Relaxed crystal structures

Ti3FeOs4 (Im-3m), relaxed in r2SCAN:
{"group": "Im-3m", "cell": {"a": 6.107}, "sites": [["Fe", "2a", 0, 0, 0], ["Ti", "6b", 0, 0.5, 0.5], ["Os", "8c", 0.25, 0.25, 0.25]]}

Ti2VMnOs4 (I4/mmm), relaxed in r2SCAN:
{"group": "I4/mmm", "cell": {"a": 6.08, "c": 6.085}, "sites": [["Mn", "2a", 0, 0, 0], ["V", "2b", 0, 0, 0.5], ["Ti", "4c", 0, 0.5, 0], ["Os", "8f", 0.25, 0.25, 0.25]]}

Ti3MnOs3Ir (R-3m), relaxed in r2SCAN:
{"group": "R-3m", "cell": {"a": 8.68, "c": 5.294}, "sites": [["Mn", "3a", 0, 0, 0], ["Ir", "3b", 0, 0, 0.5], ["Ti", "9e", 0.5, 0, 0], ["Os", "9d", 0.5, 0, 0.5]]}

Ti2TaMnOs4 (I4/mmm), relaxed in r2SCAN:
{"group": "I4/mmm", "cell": {"a": 6.186, "c": 6.162}, "sites": [["Mn", "2a", 0, 0, 0], ["Ta", "2b", 0, 0, 0.5], ["Ti", "4c", 0, 0.5, 0], ["Os", "8f", 0.25, 0.25, 0.25]]}

Ti2WCrOs4 (I4/mmm), relaxed in r2SCAN:
{"group": "I4/mmm", "cell": {"a": 6.159, "c": 6.134}, "sites": [["Cr", "2a", 0, 0, 0], ["W", "2b", 0, 0, 0.5], ["Ti", "4c", 0, 0.5, 0], ["Os", "8f", 0.25, 0.25, 0.25]]}

Ti2VMnOs4 (P4/mmm), relaxed in r2SCAN:
{"group": "P4/mmm", "cell": {"a": 4.312, "c": 6.078}, "sites": [["Mn", "1a", 0, 0, 0], ["V", "1c", 0.5, 0.5, 0], ["Ti", "1b", 0, 0, 0.5], ["Ti", "1d", 0.5, 0.5, 0.5], ["Os", "4i", 0, 0.5, 0.2474]]}

TiRe2Os (Cmcm), relaxed in r2SCAN:
{"group": "Cmcm", "cell": {"a": 5.244, "b": 10.149, "c": 4.496}, "sites": [["Ti", "4c", 0, 0.308, 0.25], ["Os", "4c", 0, 0.8362, 0.25], ["Re", "8g", 0.2686, 0.0721, 0.25]]}

TiRe2Os (F-43m), no spin, relaxed in r2SCAN:
{"group": "F-43m", "cell": {"a": 6.174}, "sites": [["Ti", "4a", 0, 0, 0], ["Re", "4b", 0.5, 0.5, 0.5], ["Os", "4c", 0.25, 0.25, 0.25], ["Re", "4d", 0.75, 0.75, 0.75]]}
